Relaxed point defects in BaSrC3 (Cm)

Each is one defect in a periodic cell, named by the atoms that it adds and removes. Nearby atoms may have rearranged, and its site needn't be the most stable one. Unless it was free, the lattice is the bulk crystal's, which may come from another functional.

N in place of one C atom (Ba10C29NSr10, charge -1), loosely relaxed in r2SCAN+rVV10:
50
Lattice="4.4503 -2.0234 8.7076 10.669 0 -0.0171 5.3345 10.117 -0.0085" pbc="T T T"
C 5.415 2.055 0.055
C 11.709 3.959 0.742
C 6.339 6.123 0.745
C 11.667 7.916 0.767
C 6.449 2.104 0.9
N 1.556 0.024 1.213
Ba 9.207 1.939 1.283
Ba 3.761 4.064 1.303
Ba 9.062 6.04 1.263
Ba 14.373 8.127 1.266
Ba 4.029 -0.062 1.48
Sr 11.912 1.851 3.126
Sr 11.75 6.057 3.133
Sr 6.455 8.224 3.143
Sr 6.439 4.081 3.166
Sr 6.602 0.188 3.329
C 9.057 4.006 3.421
C 9.258 -0.019 3.541
C 14.414 6.067 3.464
C 9.06 7.98 3.535
C 3.911 2.068 3.587
C 10.167 3.977 4.149
C 15.506 6.094 4.235
C 10.197 8.102 4.192
C 10.286 0.016 4.389
C 4.967 2.136 4.385
C 11.315 8.2 4.919
C 11.218 3.973 4.973
C 16.555 6.12 5.06
C 11.311 0.057 5.238
C 6.033 2.177 5.188
Ba 13.905 8.089 5.538
Ba 13.887 4.128 5.636
Ba 8.724 6.005 5.588
Ba 14.146 0.049 5.662
Ba 8.745 2.042 5.701
Sr 16.293 8.062 7.44
Sr 16.647 3.953 7.479
Sr 11.378 1.98 7.563
C 9.369 8.152 7.673
C 14.04 6.116 7.827
C 18.796 8.032 7.778
C 8.845 -0.056 7.92
C 14.014 2.005 7.872
C 8.624 4.06 7.899
Sr 6.122 -0.288 7.973
Sr 11.343 6.372 8.013
C 15.103 1.963 8.628
C 9.728 4.078 8.633
C 15.088 5.972 8.63

N in place of one C atom (Ba10C29NSr10, charge +1), loosely relaxed in r2SCAN+rVV10:
50
Lattice="4.4503 -2.0234 8.7076 10.669 0 -0.0171 5.3345 10.117 -0.0085" pbc="T T T"
C 6.366 2.085 0.703
C 0.968 0.041 0.789
C 11.706 4.06 0.779
C 6.388 6.149 0.794
C 11.719 8.111 0.791
Ba 3.734 0.03 1.247
Ba 9.083 2.004 1.276
Ba 3.815 4.055 1.28
Ba 9.16 6.043 1.3
Ba 14.463 8.113 1.312
Sr 11.859 2.145 3.076
Sr 6.55 7.976 3.096
Sr 6.339 -0.03 3.208
Sr 6.474 4.012 3.235
Sr 11.794 6.081 3.221
N 8.835 -0.019 3.463
C 3.837 1.971 3.528
C 9.184 3.972 3.52
C 14.485 6.067 3.501
C 9.181 8.078 3.527
C 9.976 0.003 4.035
C 4.888 2.01 4.34
C 10.247 4.018 4.315
C 15.563 6.09 4.274
C 10.225 8.098 4.348
C 11.069 0.019 4.749
C 11.297 4.049 5.149
C 16.62 6.122 5.099
C 5.934 2.058 5.175
C 11.272 8.122 5.181
Ba 13.85 -0.004 5.589
Ba 14.041 4.072 5.646
Ba 14.015 8.101 5.616
Ba 8.68 2.012 5.659
Ba 8.685 6.042 5.664
Sr 5.954 -0.003 7.488
Sr 11.361 6.096 7.536
Sr 11.361 2.128 7.612
Sr 16.706 4.011 7.574
Sr 16.656 8.009 7.592
C 8.669 -0.042 7.828
C 19.328 8.071 7.819
C 14.045 1.957 7.857
C 8.722 4.019 7.883
C 14.052 6.059 7.875
C 9.76 0.01 8.582
C 20.392 8.101 8.613
C 15.11 1.997 8.651
C 9.784 4.084 8.672
C 15.115 6.064 8.67
